Relaxed surfaces of Pt9Co2 (C2/m)

Miller indices refer to the conventional cell with roughly a = 14.0 Å, b = 3.9 Å, c = 6.2 Å, beta = 105.3°. A slab's termination, or an adsorbate's site, needn't be the most stable one. Unless it was free, the lattice is the bulk crystal's, which may come from another functional.

A (112) slab (10 Co and 45 Pt atoms, net moment 36.2 μB), relaxed in r2SCAN:
55
Lattice="7.2744 0 0 -0.481 9.9151 0 0 0 23.3241" pbc="T T F"
Pt 5.733 0.322 7.135
Pt 3.62 2.084 7.2
Pt 6.279 3.019 7.176
Pt 1.543 3.922 7.185
Pt 6.765 5.661 7.208
Pt 2.15 6.623 7.163
Pt 4.691 7.499 7.188
Pt -0.002 8.421 7.175
Pt 2.618 9.284 7.188
Co 1.03 1.196 7.259
Co 4.133 4.796 7.258
Pt 6.723 1.495 9.405
Pt 2.036 2.383 9.42
Pt 4.69 3.343 9.378
Co 0.017 4.187 9.391
Pt 2.575 5.108 9.428
Pt 5.214 5.998 9.419
Co 3.105 7.791 9.361
Pt 1.104 9.616 9.429
Pt 4.142 0.567 9.482
Pt 0.541 6.901 9.468
Pt 5.718 8.652 9.482
Co 2.544 0.887 11.636
Pt 0.541 2.702 11.639
Pt 5.7 4.497 11.626
Pt 3.653 6.34 11.59
Pt 5.147 1.726 11.734
Pt 3.099 3.569 11.699
Pt 0.984 5.363 11.685
Co 6.256 7.179 11.688
Pt 1.55 8.092 11.658
Pt 4.159 8.991 11.662
Pt 6.769 9.889 11.666
Pt 4.658 7.499 13.842
Pt 2.6 9.329 13.842
Pt 0.985 1.165 13.856
Pt 3.586 2.067 13.905
Pt 6.225 2.958 13.896
Co 1.508 3.879 13.933
Pt 4.109 4.723 13.946
Pt 6.764 5.683 13.904
Pt 2.076 6.571 13.919
Pt -0.06 8.365 13.896
Co 5.694 0.275 13.963
Pt 4.108 0.567 16.136
Pt 2.035 2.404 16.117
Co 4.667 3.27 16.066
Pt -0.018 4.144 16.14
Pt 2.521 5.047 16.148
Pt 5.18 5.982 16.124
Co 0.496 6.87 16.065
Pt 5.701 8.697 16.136
Pt 1.046 9.56 16.149
Pt 6.649 1.443 16.161
Pt 3.067 7.744 16.189

A (51-1) slab (10 Co and 45 Pt atoms, net moment 35.8 μB), relaxed in r2SCAN:
55
Lattice="7.2953 0 0 0.5272 9.887 0 0 0 23.2846" pbc="T T F"
Pt 4.657 0.909 7.134
Pt 1.989 1.743 7.149
Pt 0.961 7.161 7.125
Pt 6.697 2.653 7.152
Pt 4.189 3.566 7.173
Pt 1.513 4.468 7.174
Co 6.224 5.384 7.207
Pt 3.586 6.298 7.167
Pt 5.681 8.028 7.17
Pt 3.107 8.963 7.19
Co 7.782 9.869 7.253
Pt 3.112 0.568 9.439
Pt 0.498 1.48 9.444
Co 5.189 2.352 9.355
Pt 2.6 3.314 9.432
Pt 7.206 4.141 9.392
Pt 4.66 5.073 9.385
Pt 6.733 6.857 9.397
Co 4.158 7.787 9.36
Pt 1.525 8.686 9.412
Pt 6.201 9.588 9.364
Pt 2.117 6.003 9.453
Co 1.565 0.313 11.622
Pt 6.245 1.207 11.637
Pt 3.624 2.108 11.583
Pt 5.719 3.875 11.647
Pt 0.539 5.715 11.649
Pt 5.14 6.553 11.597
Pt 2.598 7.485 11.642
Pt 4.657 9.254 11.636
Pt 1.044 2.974 11.701
Co 3.104 4.77 11.662
Pt 7.352 8.416 11.688
Pt 4.171 3.602 13.841
Pt 1.557 4.515 13.845
Pt 3.079 8.967 13.831
Pt 0.008 0.009 13.9
Pt 4.758 0.941 13.893
Pt 2.069 1.768 13.853
Co 6.775 2.731 13.93
Pt 6.29 5.381 13.921
Pt 3.671 6.283 13.872
Co 1.038 7.182 13.925
Pt 5.758 8.112 13.887
Co 4.709 5.1 16.031
Pt 3.155 0.614 16.111
Pt 0.48 1.517 16.111
Pt 5.267 2.429 16.132
Pt 2.68 3.339 16.135
Pt 2.089 6.007 16.095
Pt 6.81 6.942 16.115
Pt 1.61 8.671 16.117
Co 6.267 9.585 16.078
Pt 7.307 4.173 16.15
Pt 4.235 7.808 16.16

A (010) slab (12 Co and 54 Pt atoms, net moment 42.8 μB), relaxed in r2SCAN:
66
Lattice="6.1737 0 0 2.4133 13.5063 0 0 0 23.9369" pbc="T T F"
Pt 6.098 6.14 7.148
Pt 2.489 7.366 7.148
Pt 0 0 7.178
Pt 2.429 1.233 7.16
Pt 4.97 2.479 7.186
Pt 1.24 3.663 7.155
Co 3.719 4.948 7.201
Co 4.868 8.558 7.201
Pt 7.347 9.844 7.155
Pt 3.617 11.027 7.186
Pt 6.158 12.273 7.16
Co 0.623 1.863 8.981
Pt 3.073 3.122 9.043
Pt 5.514 10.384 9.043
Co 7.964 11.643 8.981
Pt 4.355 0.626 9.053
Pt 5.533 4.307 9.092
Pt 1.859 5.537 9.065
Pt 4.293 6.753 9.07
Pt 6.728 7.97 9.065
Pt 3.054 9.199 9.092
Pt 4.232 12.88 9.053
Pt 0 0 10.96
Pt 2.423 1.217 10.989
Pt 4.934 2.476 10.996
Pt 1.25 3.644 10.991
Co 3.671 4.883 11
Pt 6.066 6.15 11.019
Pt 2.521 7.356 11.019
Co 4.916 8.623 11
Pt 7.337 9.862 10.991
Pt 3.653 11.03 10.996
Pt 6.164 12.29 10.989
Pt 4.401 0.603 12.918
Co 0.622 1.87 12.937
Pt 3.043 3.109 12.946
Pt 5.533 4.277 12.941
Pt 1.87 5.536 12.948
Pt 6.717 7.97 12.948
Pt 3.054 9.229 12.941
Pt 5.544 10.397 12.946
Co 7.965 11.636 12.937
Pt 4.186 12.903 12.918
Pt 4.293 6.753 12.977
Pt 4.934 2.446 14.845
Pt 3.653 11.06 14.845
Pt 0 0 14.867
Pt 2.434 1.216 14.872
Pt 1.22 3.631 14.894
Pt 6.112 6.127 14.884
Pt 2.475 7.379 14.884
Pt 7.367 9.875 14.894
Pt 6.153 12.29 14.872
Co 3.67 4.89 14.956
Co 4.917 8.616 14.956
Co 0.574 1.805 16.736
Co 8.012 11.701 16.736
Pt 4.369 0.613 16.789
Pt 3.054 3.09 16.782
Pt 5.497 4.274 16.751
Pt 1.865 5.52 16.777
Pt 4.293 6.753 16.759
Pt 6.722 7.986 16.777
Pt 3.09 9.232 16.751
Pt 5.533 10.416 16.782
Pt 4.218 12.894 16.789

A (40-3) slab (12 Co and 54 Pt atoms, net moment 41.5 μB), relaxed in r2SCAN:
66
Lattice="3.8868 0 0 1.9434 21.3408 0 0 0 24.1387" pbc="T T F"
Pt 3.887 1.918 7.25
Pt 1.944 3.838 7.236
Pt 1.943 7.754 7.209
Pt 1.944 11.613 7.205
Pt 3.887 13.589 7.249
Pt 1.944 15.518 7.208
Co 3.887 5.843 7.262
Co 3.886 9.722 7.282
Pt 3.887 17.479 7.28
Pt 1.943 19.399 7.257
Pt 3.887 21.335 7.282
Co 1.944 1.965 9.084
Pt 3.887 3.884 9.085
Pt 1.944 5.832 9.099
Pt 3.887 7.789 9.069
Pt 1.943 9.721 9.143
Co 3.887 19.378 9.085
Pt 1.943 21.331 9.126
Pt 3.887 11.625 9.159
Pt 1.943 13.567 9.234
Pt 3.887 15.49 9.212
Pt 1.943 17.466 9.177
Pt 1.943 0.026 10.999
Pt 3.887 1.945 11.077
Pt 1.944 3.851 11.067
Pt 1.943 7.738 11.11
Pt 3.886 9.734 11.128
Co 1.943 11.62 11.089
Pt 3.887 13.57 11.115
Co 1.944 15.55 11.101
Pt 3.887 17.44 11.063
Pt 1.943 19.425 11.072
Pt 3.887 5.784 11.158
Co 3.887 3.851 13.038
Pt 1.943 5.831 13.023
Pt 1.944 9.666 13.01
Pt 3.887 11.663 13.029
Pt 1.943 13.616 12.98
Pt 1.943 1.961 13.076
Co 3.887 7.781 13.05
Pt 3.887 15.549 13.072
Pt 1.943 17.456 13.062
Pt 3.887 19.374 13.14
Pt 1.943 21.317 13.067
Pt 1.944 3.91 14.926
Pt 3.887 5.833 14.905
Pt 3.887 1.934 14.962
Pt 1.943 7.776 14.979
Pt 3.887 9.679 14.995
Pt 3.886 13.568 15.04
Pt 1.944 19.411 15.012
Co 1.943 0.023 15.054
Pt 1.943 11.612 15.069
Pt 1.943 15.516 15.054
Co 3.887 17.436 15.054
Pt 0 0.002 16.882
Pt 1.943 1.922 16.858
Pt 3.887 3.882 16.931
Pt 1.943 5.812 16.89
Pt 3.887 7.787 16.934
Co 1.944 9.678 16.856
Pt 3.887 11.646 16.93
Co 1.943 13.558 16.877
Pt 3.887 15.563 16.902
Pt 1.943 17.482 16.889
Pt 3.887 19.407 16.856

A (601) slab (12 Co and 54 Pt atoms, net moment 43.1 μB), relaxed in r2SCAN:
66
Lattice="3.8868 0 0 1.9434 21.4898 0 0 0 23.9845" pbc="T T F"
Pt 1.943 0.028 7.185
Co 3.887 1.938 7.227
Pt 1.943 3.89 7.186
Pt 3.887 5.918 7.19
Pt 1.943 7.821 7.206
Pt 3.887 9.727 7.2
Pt 3.887 13.66 7.168
Pt 1.943 15.672 7.206
Pt 3.887 17.577 7.211
Pt 1.943 19.473 7.179
Co 1.944 11.767 7.262
Co 3.887 7.82 9.006
Co 1.944 17.575 9.024
Pt 3.887 0.056 9.108
Pt 1.943 1.944 9.087
Pt 3.887 3.832 9.074
Pt 1.943 5.872 9.099
Pt 1.943 9.81 9.06
Pt 3.887 11.76 9.057
Pt 1.944 13.658 9.141
Pt 3.887 15.616 9.113
Pt 3.887 19.527 9.068
Pt 1.943 0.001 11.042
Co 3.887 1.955 11.041
Pt 1.944 3.868 11.002
Pt 3.887 5.942 11.03
Pt 1.943 7.818 10.999
Pt 3.887 9.688 10.983
Co 3.887 13.675 11.002
Pt 1.944 15.65 11.022
Pt 3.887 17.613 10.985
Pt 1.943 19.497 11.042
Pt 1.944 11.754 11.064
Pt 0 0 12.943
Pt 1.943 1.994 12.943
Pt 1.943 9.736 12.92
Co 3.887 19.535 12.943
Pt 3.887 3.877 12.999
Pt 1.943 5.84 12.962
Co 3.887 7.815 12.983
Pt 3.887 11.802 13.002
Pt 1.943 13.673 12.986
Pt 3.887 15.549 12.955
Pt 1.943 17.622 12.983
Pt 1.943 7.832 14.843
Pt 3.887 1.963 14.917
Pt 3.887 5.874 14.871
Pt 3.887 9.731 14.928
Pt 1.943 11.68 14.924
Pt 1.944 15.618 14.886
Pt 3.887 17.658 14.91
Pt 1.943 19.546 14.898
Pt 3.887 21.434 14.876
Co 1.943 3.916 14.961
Co 3.887 13.67 14.979
Co 1.943 9.724 16.723
Pt 1.943 2.018 16.805
Pt 3.887 3.914 16.773
Pt 1.944 5.818 16.779
Pt 3.887 7.831 16.816
Pt 3.887 11.764 16.784
Pt 1.944 13.669 16.779
Pt 3.887 15.572 16.794
Pt 1.943 17.6 16.799
Co 3.887 19.552 16.757
Pt 1.944 21.462 16.8

A (100) slab (4 Co and 18 Pt atoms, net moment 13.6 μB), relaxed in r2SCAN with the first 8 atoms held:
22
Lattice="3.8868 0 0 0 6.1737 0 0 0 27.0737" pbc="T T F"
Pt 1.943 4.188 11.383
Pt 0 2.413 11.999
Pt 1.943 0.639 12.614
Pt 0 4.849 13.211
Co 1.943 3.03 13.863
Pt 0 1.162 14.474
Pt 1.943 5.464 15.11
Pt 0 3.656 15.641
Co 0 4.839 7.379
Pt 1.943 3.074 7.812
Pt 0 1.248 8.277
Pt 1.943 5.624 8.797
Pt 0 3.66 9.587
Co 1.943 1.768 10.12
Pt 0 6.159 10.753
Pt 1.943 1.785 16.298
Co 0 6.106 16.909
Pt 1.943 4.294 17.483
Pt 0 2.237 18.173
Pt 1.943 0.459 18.811
Pt 0 4.858 19.285
Pt 1.943 3.039 19.815

A (11-1) slab (8 Co and 36 Pt atoms, net moment 27.6 μB), relaxed in r2SCAN:
44
Lattice="7.2744 0 0 2.634 6.8031 0 0 0 27.6182" pbc="T T F"
Co 6.238 2.118 7.461
Pt 7.794 4.237 7.904
Pt 3.707 2.029 8.167
Pt 9.308 6.536 8.295
Pt 5.264 4.19 8.566
Pt 1.127 1.82 8.799
Pt 6.716 6.368 9.076
Pt 2.655 4.052 9.462
Pt 5.717 1.701 9.9
Pt 4.186 6.261 9.993
Co 7.257 3.883 10.405
Co 3.111 1.559 10.701
Pt 8.845 6.019 11.016
Pt 4.686 3.756 11.317
Pt 7.817 1.5 11.54
Pt 6.272 5.952 11.814
Pt 2.08 3.637 12.162
Pt 5.14 1.308 12.501
Pt 3.627 5.767 12.796
Pt 6.744 3.519 13.074
Pt 2.569 1.236 13.334
Co 8.287 5.708 13.647
Co 4.179 3.384 13.971
Pt 7.263 1.053 14.284
Pt 5.722 5.574 14.544
Pt 1.565 3.325 14.823
Pt 4.692 0.981 15.117
Pt 3.112 5.456 15.456
Pt 6.194 3.14 15.804
Pt 2.015 0.79 16.078
Pt 7.78 5.337 16.301
Pt 3.621 3.073 16.602
Co 6.721 0.73 16.917
Co 5.209 5.21 17.213
Pt 8.28 2.831 17.625
Pt 4.116 0.589 17.718
Pt 2.537 5.041 18.156
Pt 5.751 2.724 18.543
Pt 1.431 0.47 18.819
Pt 7.202 4.902 19.052
Pt 3.158 2.557 19.323
Pt 6.125 0.26 19.451
Pt 4.672 4.856 19.714
Co 3.594 0.172 20.157

A (10-1) slab (8 Co and 36 Pt atoms, net moment 27.3 μB), relaxed in r2SCAN with the first 16 atoms held:
44
Lattice="3.8868 0 0 0 13.7203 0 0 0 26.0708" pbc="T T F"
Pt 0 8.831 11.011
Pt 1.943 6.853 11.282
Pt 0 4.937 11.611
Pt 1.943 3.015 11.799
Pt 0 1.131 12.095
Pt 1.943 12.928 12.283
Pt 0 11.013 12.613
Pt 1.943 9.035 12.883
Co 0 7.175 13.187
Pt 1.943 5.231 13.466
Co 0 3.287 13.745
Pt 1.943 1.427 14.049
Pt 0 13.17 14.32
Pt 1.943 11.255 14.65
Pt 0 9.332 14.838
Pt 1.943 7.448 15.134
Co 0 8.191 7.408
Pt 1.943 6.346 7.476
Co 0 4.452 7.766
Pt 1.943 2.451 8.005
Pt 0 0.544 8.308
Pt 1.943 12.39 8.602
Pt 0 10.494 8.729
Pt 1.943 8.641 8.991
Pt 0 6.604 9.327
Pt 1.943 4.663 9.59
Pt 0 2.745 9.832
Co 1.943 0.859 10.121
Pt 0 12.602 10.433
Co 1.943 10.69 10.679
Pt 0 5.522 15.335
Pt 1.943 3.62 15.617
Pt 0 1.65 15.92
Co 1.943 13.495 16.285
Pt 0 11.563 16.484
Co 1.943 9.601 16.755
Pt 0 7.587 17.108
Pt 1.943 5.679 17.392
Pt 0 3.821 17.615
Pt 1.943 1.897 17.806
Pt 0 13.716 18.089
Pt 1.943 11.783 18.32
Pt 0 9.896 18.567
Pt 1.943 8.088 18.794

A (31-1) slab (8 Co and 36 Pt atoms, net moment 28.4 μB), relaxed in r2SCAN with the first 16 atoms held:
44
Lattice="7.2953 0 0 2.598 7.8145 0 0 0 25.336" pbc="T T F"
Pt 5.224 1.655 10.719
Pt 2.687 2.539 11.014
Pt 7.286 3.355 11.231
Co 4.711 4.259 11.486
Pt 2.095 5.114 11.74
Pt 6.771 5.989 11.98
Pt 4.206 6.791 12.302
Pt 8.881 7.666 12.541
Co 3.667 0.706 12.795
Pt 1.092 1.61 13.05
Pt 5.691 2.426 13.268
Pt 3.154 3.31 13.562
Pt 7.912 4.194 13.856
Pt 5.215 5.01 14.074
Co 2.64 5.914 14.329
Pt 7.319 6.769 14.583
Co 3.108 5.398 7.398
Pt 7.856 6.234 7.531
Pt 5.18 6.95 7.681
Pt 7.282 0.075 7.881
Pt 4.755 0.923 8.158
Pt 2.09 1.687 8.401
Co 6.765 2.563 8.729
Pt 4.14 3.457 8.819
Pt 1.493 4.215 8.986
Pt 6.254 5.053 9.353
Pt 3.689 5.981 9.77
Co 8.381 6.856 9.947
Pt 5.793 7.756 10.261
Pt 0.484 0.755 10.459
Pt 4.705 7.639 14.801
Pt 6.837 0.658 15.113
Pt 4.208 1.543 15.31
Co 1.582 2.384 15.596
Pt 6.333 3.329 15.97
Pt 3.693 4.189 16.155
Pt 8.411 5.03 16.506
Pt 5.85 5.886 16.717
Pt 3.165 6.682 16.925
Co 7.88 7.557 17.063
Pt 2.644 0.547 17.379
Pt 7.338 1.449 17.623
Pt 4.765 2.136 17.869
Pt 2.187 3.045 17.973

A (11-3) slab (12 Co and 54 Pt atoms, net moment 42 μB), relaxed in r2SCAN:
66
Lattice="7.2744 0 0 -2.5637 12.3242 0 0 0 24.9075" pbc="T T F"
Pt -1.726 9.542 7.337
Pt 4.513 11.975 7.474
Pt 6.079 2.135 7.63
Pt 5.123 4.635 7.785
Co 4.151 7.325 7.945
Pt 3.037 9.822 7.945
Co 4.57 0.046 8.227
Pt 3.568 2.55 8.245
Pt 2.569 5.159 8.445
Pt 1.585 7.652 8.531
Pt 0.482 10.203 8.697
Pt 2.05 0.418 8.816
Pt 1.011 2.933 9.039
Pt 0.018 5.482 9.142
Pt -1.009 7.989 9.375
Co -2.079 10.579 9.625
Pt 6.766 0.816 9.824
Co 5.64 3.328 9.925
Pt 4.749 5.883 10.087
Pt 3.632 8.429 10.248
Pt 2.58 10.977 10.364
Pt 4.068 1.178 10.585
Pt 3.074 3.708 10.775
Pt 2.012 6.221 10.963
Pt 1.033 8.76 11.112
Pt -0.068 11.336 11.21
Co 1.538 1.533 11.401
Pt 0.461 4.082 11.503
Co -0.554 6.625 11.7
Pt -1.526 9.144 11.84
Pt 4.661 11.698 12.025
Pt 6.192 1.949 12.149
Pt 5.141 4.455 12.371
Pt 4.134 6.982 12.536
Pt 3.083 9.488 12.759
Pt 2.05 12.063 12.882
Pt 3.527 2.293 13.067
Co 2.554 4.812 13.208
Pt 1.54 7.355 13.404
Co 0.463 9.904 13.507
Pt 2.068 0.101 13.697
Pt 0.967 2.677 13.796
Pt -0.012 5.216 13.944
Pt -1.073 7.729 14.133
Pt -2.067 10.259 14.323
Pt 6.695 0.46 14.543
Pt 5.643 3.008 14.659
Pt 4.526 5.554 14.82
Co 3.634 8.109 14.982
Pt 2.509 10.621 15.083
Co 4.079 0.858 15.282
Pt 3.01 3.448 15.532
Pt 1.983 5.955 15.766
Pt 0.99 8.504 15.868
Pt -0.05 11.019 16.091
Pt 1.519 1.234 16.21
Pt 0.416 3.785 16.377
Pt -0.569 6.278 16.463
Pt -1.568 8.887 16.663
Co 4.705 11.391 16.68
Pt 6.238 1.615 16.962
Co 5.124 4.112 16.963
Pt 4.152 6.802 17.122
Pt 3.195 9.302 17.278
Pt 2.199 11.786 17.434
Pt 3.727 1.895 17.57
